Relaxed structures from a DFT study of interstitial F next to interstitial O in Si (Fd-3m)

They can include metastable forms, forms that only their symmetry keeps from distorting, and reference structures, such as a clean host or a free molecule. Many lattices were held, and may come from another functional. Learned potentials proposed many of the starting structures, and made any amorphous part.

A supercell with the defect (1 F, 1 O and 216 Si atoms, charge +1), relaxed in r2SCAN:
218
Lattice="16.3327 0 0 0 0 16.3327 0 -16.3327 0" pbc="T T T"
Si 0.683 -15.652 0.687
Si 11.566 -15.651 0.686
Si 6.145 -15.649 0.703
Si 3.398 -12.928 0.68
Si 8.845 -12.928 0.682
Si 14.289 -12.927 0.686
Si 0.682 -10.213 0.679
Si 6.123 -10.209 0.679
Si 11.567 -10.207 0.682
Si 3.409 -7.497 0.672
Si 8.847 -7.485 0.679
Si 14.288 -7.506 0.702
Si 0.686 -4.782 0.696
Si 6.135 -4.77 0.672
Si 11.566 -4.76 0.681
Si 3.419 -2.049 0.696
Si 8.852 -2.043 0.68
Si 14.29 -2.045 0.687
Si 4.759 -14.289 2.038
Si 10.206 -14.288 2.043
Si 15.652 -14.289 2.043
Si 2.04 -11.57 2.043
Si 7.483 -11.568 2.04
Si 12.928 -11.567 2.044
Si 4.765 -8.851 2.041
Si 15.651 -8.872 2.039
Si 10.207 -8.844 2.04
Si 2.053 -6.147 2.039
Si 7.49 -6.126 2.041
Si 12.928 -6.121 2.038
Si 4.786 -3.413 2.039
Si 10.21 -3.4 2.044
Si 15.655 -3.409 2.04
Si 2.049 -0.683 2.041
Si 7.512 -0.68 2.04
Si 12.929 -0.68 2.043
Si 3.405 -15.653 3.4
Si 14.291 -15.652 3.401
Si 8.849 -15.647 3.406
Si 0.679 -12.931 3.405
Si 6.116 -12.928 3.396
Si 11.565 -12.926 3.401
Si 3.402 -10.212 3.402
Si 8.844 -10.206 3.398
Si 14.286 -10.21 3.406
Si 0.687 -7.522 3.382
Si 6.128 -7.489 3.399
Si 11.566 -7.478 3.397
Si 3.423 -4.784 3.385
Si 8.851 -4.764 3.402
Si 14.291 -4.766 3.4
Si 0.689 -2.051 3.393
Si 6.16 -2.048 3.382
Si 11.57 -2.04 3.406
Si 15.652 -6.169 4.717
Si 2.063 -3.422 4.73
Si 4.808 -0.679 4.717
Si 15.66 -0.687 4.747
Si 2.04 -14.293 4.765
Si 7.474 -14.286 4.752
Si 12.929 -14.288 4.757
Si 4.76 -11.571 4.763
Si 10.204 -11.564 4.759
Si 15.652 -11.562 4.761
Si 2.044 -8.858 4.766
Si 7.487 -8.847 4.762
Si 12.927 -8.835 4.753
Si 4.773 -6.133 4.764
Si 10.211 -6.12 4.763
Si 7.498 -3.404 4.766
Si 12.933 -3.4 4.766
Si 10.203 -0.679 4.762
Si 0.712 -4.843 6.041
Si 3.481 -2.072 6.041
Si 0.691 -15.682 6.117
Si 6.127 -15.654 6.119
Si 11.552 -15.635 6.116
Si 3.401 -12.935 6.127
Si 8.824 -12.92 6.105
Si 14.276 -12.911 6.112
Si 0.681 -10.215 6.132
Si 6.12 -10.208 6.12
Si 11.559 -10.186 6.106
Si 3.412 -7.5 6.121
Si 8.847 -7.482 6.12
Si 14.292 -7.488 6.12
Si 6.139 -4.773 6.121
Si 11.574 -4.762 6.127
Si 14.321 -2.051 6.117
Si 8.854 -2.042 6.133
Si 15.683 -3.515 7.378
Si 2.155 -0.71 7.377
Si 4.765 -14.295 7.484
Si 10.173 -14.272 7.471
Si 15.675 -14.266 7.457
Si 2.041 -11.58 7.493
Si 7.475 -11.562 7.482
Si 12.913 -11.535 7.47
Si 4.765 -8.853 7.486
Si 10.202 -8.835 7.482
Si 15.652 -8.846 7.483
Si 2.051 -6.143 7.475
Si 7.493 -6.126 7.486
Si 12.934 -6.124 7.485
Si 4.782 -3.411 7.475
Si 10.219 -3.402 7.495
Si 7.486 -0.68 7.483
Si 12.907 -0.706 7.461
Si 13.936 -15.298 8.624
Si 0.857 -2.217 8.583
Si 3.413 -15.681 8.835
Si 8.835 -15.644 8.844
Si 6.121 -12.929 8.844
Si 11.407 -12.769 8.796
Si 3.402 -10.213 8.85
Si 8.789 -10.151 8.837
Si 14.282 -10.197 8.844
Si 0.684 -7.491 8.844
Si 6.108 -7.47 8.842
Si 11.568 -7.482 8.845
Si 3.413 -4.774 8.833
Si 14.319 -4.774 8.835
Si 6.13 -2.046 8.844
Si 0.671 -12.93 8.871
Si 8.851 -4.764 8.851
Si 11.567 -2.035 8.874
O 16.119 -1.147 9.262
F 14.575 -15.922 10.207
Si 2.049 -14.318 10.199
Si 7.48 -14.285 10.209
Si 12.702 -14.065 10.181
Si 4.763 -11.572 10.209
Si 15.64 -11.554 10.208
Si 10.114 -11.474 10.224
Si 2.043 -8.849 10.207
Si 7.453 -8.813 10.212
Si 12.925 -8.841 10.209
Si 4.76 -6.121 10.207
Si 10.211 -6.124 10.21
Si 15.658 -6.136 10.209
Si 2.059 -3.42 10.205
Si 7.488 -3.404 10.207
Si 12.958 -3.41 10.201
Si 4.775 -0.685 10.209
Si 10.192 -0.668 10.209
Si 15.716 -0.744 10.769
Si 14.262 -12.909 11.55
Si 6.128 -15.653 11.572
Si 11.547 -15.626 11.551
Si 3.403 -12.942 11.566
Si 8.829 -12.918 11.573
Si 0.68 -10.207 11.571
Si 6.119 -10.206 11.57
Si 11.556 -10.19 11.573
Si 3.403 -7.488 11.568
Si 8.844 -7.481 11.57
Si 14.291 -7.489 11.572
Si 0.683 -4.777 11.572
Si 6.126 -4.765 11.568
Si 11.58 -4.765 11.568
Si 3.415 -2.044 11.571
Si 8.844 -2.042 11.571
Si 0.825 -15.593 11.77
Si 14.231 -2.184 11.769
Si 4.768 -14.295 12.935
Si 10.196 -14.28 12.935
Si 2.039 -11.575 12.924
Si 7.477 -11.562 12.938
Si 12.919 -11.557 12.935
Si 4.762 -8.848 12.93
Si 10.201 -8.837 12.938
Si 15.652 -8.848 12.932
Si 2.046 -6.13 12.934
Si 7.487 -6.123 12.93
Si 12.934 -6.13 12.936
Si 4.769 -3.408 12.934
Si 10.213 -3.4 12.925
Si 7.487 -0.68 12.933
Si 15.624 -14.259 12.965
Si 15.684 -3.489 13.033
Si 2.129 -0.714 13.034
Si 12.897 -0.655 12.967
Si 8.841 -15.649 14.295
Si 14.286 -15.649 14.318
Si 0.672 -12.909 14.306
Si 6.121 -12.927 14.296
Si 11.565 -12.926 14.294
Si 3.401 -10.214 14.286
Si 8.845 -10.206 14.294
Si 14.287 -10.203 14.295
Si 0.681 -7.492 14.294
Si 6.127 -7.489 14.288
Si 11.565 -7.483 14.297
Si 3.407 -4.769 14.294
Si 8.852 -4.763 14.287
Si 0.696 -2.059 14.338
Si 6.13 -2.043 14.294
Si 11.546 -2.034 14.307
Si 3.456 -15.648 14.351
Si 14.287 -4.817 14.35
Si 2.043 -8.855 15.648
Si 4.77 -6.13 15.65
Si 7.494 -3.404 15.648
Si 2.038 -14.289 15.655
Si 7.484 -14.287 15.655
Si 12.922 -14.283 15.663
Si 4.76 -11.568 15.652
Si 10.205 -11.566 15.655
Si 15.645 -11.56 15.661
Si 7.485 -8.846 15.653
Si 12.926 -8.845 15.655
Si 15.659 -6.161 15.688
Si 10.208 -6.12 15.653
Si 2.06 -3.421 15.681
Si 12.929 -3.399 15.655
Si 4.801 -0.688 15.689
Si 10.198 -0.673 15.662
Si 15.654 -0.682 15.667
